Relaxed crystal structures

Fe7Rh4Ga (P-3m1), relaxed in r2SCAN:
{"group": "P-3m1", "cell": {"a": 4.174, "c": 10.219}, "sites": [["Ga", "1a", 0, 0, 0], ["Rh", "2d", "1/3", "2/3", 0.0862], ["Fe", "2d", "2/3", "1/3", 0.1738], ["Rh", "2c", 0, 0, 0.2546], ["Fe", "2d", "1/3", "2/3", 0.343], ["Fe", "2d", "2/3", "1/3", 0.4195], ["Fe", "1b", 0, 0, 0.5]]}

Fe7Pd4Ga (P-3m1), relaxed in r2SCAN:
{"group": "P-3m1", "cell": {"a": 4.227, "c": 10.343}, "sites": [["Ga", "1a", 0, 0, 0], ["Pd", "2d", "1/3", "2/3", 0.0875], ["Fe", "2d", "2/3", "1/3", 0.1785], ["Pd", "2c", 0, 0, 0.2534], ["Fe", "2d", "1/3", "2/3", 0.3466], ["Fe", "2d", "2/3", "1/3", 0.4189], ["Fe", "1b", 0, 0, 0.5]]}

Fe6RhGaN2 (R-3m), relaxed in r2SCAN:
{"group": "R-3m", "cell": {"a": 5.29, "c": 13.897}, "sites": [["Fe", "9d", 0.5, 0, 0.5], ["Fe", "9e", 0.5, 0, 0], ["Rh", "3a", 0, 0, 0], ["Ga", "3b", 0, 0, 0.5], ["N", "6c", 0, 0, 0.251]]}

Fe7Pt4Ga (Pmmm), relaxed in r2SCAN:
{"group": "Pmmm", "cell": {"a": 3.49, "b": 3.986, "c": 11.647}, "sites": [["Ga", "1a", 0, 0, 0], ["Pt", "1f", 0.5, 0.5, 0], ["Pt", "2s", 0.5, 0, 0.1717], ["Fe", "2r", 0, 0.5, 0.1812], ["Fe", "2q", 0, 0, 0.3375], ["Fe", "2t", 0.5, 0.5, 0.3382], ["Pt", "1d", 0.5, 0, 0.5], ["Fe", "1g", 0, 0.5, 0.5]]}

Fe6NiRh4Ga (Pmmm), relaxed in r2SCAN:
{"group": "Pmmm", "cell": {"a": 4.176, "b": 4.178, "c": 8.815}, "sites": [["Ga", "1a", 0, 0, 0], ["Fe", "1f", 0.5, 0.5, 0], ["Rh", "2s", 0.5, 0, 0.1723], ["Rh", "2r", 0, 0.5, 0.1738], ["Fe", "2q", 0, 0, 0.3442], ["Fe", "2t", 0.5, 0.5, 0.3456], ["Fe", "1d", 0.5, 0, 0.5], ["Ni", "1g", 0, 0.5, 0.5]]}

Fe5NiRh3Ga (Amm2), relaxed in r2SCAN:
{"group": "Amm2", "cell": {"a": 4.11, "b": 4.11, "c": 15.13}, "sites": [["Ga", "2a", 0, 0, 0], ["Fe", "2b", 0.5, 0, 0.5005], ["Rh", "2b", 0.5, 0, 0.0996], ["Ni", "2a", 0, 0, 0.5997], ["Fe", "2a", 0, 0, 0.1997], ["Fe", "2b", 0.5, 0, 0.7005], ["Fe", "2b", 0.5, 0, 0.2942], ["Fe", "2a", 0, 0, 0.7946], ["Rh", "2a", 0, 0, 0.3987], ["Rh", "2b", 0.5, 0, 0.8978]]}

Fe6NiRh4Ga (P2/m), relaxed in r2SCAN:
{"group": "P2/m", "cell": {"a": 5.134, "b": 4.18, "c": 7.212, "beta": 89.6}, "sites": [["Ga", "1a", 0, 0, 0], ["Ni", "1d", 0.5, 0, 0], ["Fe", "2n", 0.3431, 0.5, 0.1696], ["Rh", "2n", 0.8306, 0.5, 0.166], ["Fe", "2m", 0.6614, 0, 0.3354], ["Rh", "2m", 0.1693, 0, 0.3319], ["Fe", "1f", 0, 0.5, 0.5], ["Fe", "1h", 0.5, 0.5, 0.5]]}

Fe6CoRu2Rh2Ga (P2/m), relaxed in r2SCAN:
{"group": "P2/m", "cell": {"a": 5.139, "b": 4.18, "c": 7.192, "beta": 89.63}, "sites": [["Ga", "1a", 0, 0, 0], ["Co", "1d", 0.5, 0, 0], ["Fe", "2n", 0.3406, 0.5, 0.1643], ["Ru", "2n", 0.8289, 0.5, 0.17], ["Fe", "2m", 0.6636, 0, 0.329], ["Rh", "2m", 0.1738, 0, 0.3366], ["Fe", "1f", 0, 0.5, 0.5], ["Fe", "1h", 0.5, 0.5, 0.5]]}

Fe6CoRh4Ga (P2/m), relaxed in r2SCAN:
{"group": "P2/m", "cell": {"a": 5.151, "b": 4.165, "c": 7.207, "beta": 89.88}, "sites": [["Ga", "1a", 0, 0, 0], ["Co", "1d", 0.5, 0, 0], ["Fe", "2n", 0.342, 0.5, 0.1669], ["Rh", "2n", 0.8319, 0.5, 0.1669], ["Fe", "2m", 0.661, 0, 0.3328], ["Rh", "2m", 0.1695, 0, 0.3342], ["Fe", "1f", 0, 0.5, 0.5], ["Fe", "1h", 0.5, 0.5, 0.5]]}

Fe6CoRh4Ga (Pmmm), relaxed in r2SCAN:
{"group": "Pmmm", "cell": {"a": 2.951, "b": 4.204, "c": 12.448}, "sites": [["Ga", "1a", 0, 0, 0], ["Co", "1f", 0.5, 0.5, 0], ["Fe", "2r", 0, 0.5, 0.1594], ["Rh", "2s", 0.5, 0, 0.1672], ["Fe", "2q", 0, 0, 0.339], ["Rh", "2t", 0.5, 0.5, 0.332], ["Fe", "1g", 0, 0.5, 0.5], ["Fe", "1d", 0.5, 0, 0.5]]}

Fe6Co2Rh3Ga (P2/m), relaxed in r2SCAN:
{"group": "P2/m", "cell": {"a": 5.069, "b": 4.163, "c": 7.162, "beta": 90.1}, "sites": [["Ga", "1a", 0, 0, 0], ["Rh", "1d", 0.5, 0, 0], ["Fe", "2n", 0.3296, 0.5, 0.1664], ["Co", "2n", 0.8282, 0.5, 0.1714], ["Fe", "2m", 0.6677, 0, 0.3333], ["Rh", "2m", 0.1664, 0, 0.3343], ["Fe", "1f", 0, 0.5, 0.5], ["Fe", "1h", 0.5, 0.5, 0.5]]}

Fe6NiRh4Ga (I-4m2), relaxed in r2SCAN:
{"group": "I-4m2", "cell": {"a": 4.174, "c": 17.652}, "sites": [["Fe", "2a", 0, 0, 0], ["Fe", "2c", 0, 0.5, 0.25], ["Fe", "4e", 0, 0, 0.1732], ["Fe", "4e", 0, 0, 0.3282], ["Ni", "2d", 0, 0.5, 0.75], ["Rh", "4f", 0, 0.5, 0.0858], ["Rh", "4f", 0, 0.5, 0.5872], ["Ga", "2b", 0, 0, 0.5]]}

Fe6NiRh4Ga (P4/mmm), relaxed in r2SCAN:
{"group": "P4/mmm", "cell": {"a": 4.189, "c": 17.504}, "sites": [["Ni", "2f", 0, 0.5, 0], ["Fe", "2g", 0, 0, 0.0754], ["Fe", "2h", 0.5, 0.5, 0.0743], ["Rh", "4i", 0, 0.5, 0.1601], ["Ga", "2g", 0, 0, 0.2477], ["Fe", "2h", 0.5, 0.5, 0.248], ["Rh", "4i", 0, 0.5, 0.3336], ["Fe", "2g", 0, 0, 0.4206], ["Fe", "2h", 0.5, 0.5, 0.4212], ["Fe", "2e", 0, 0.5, 0.5]]}
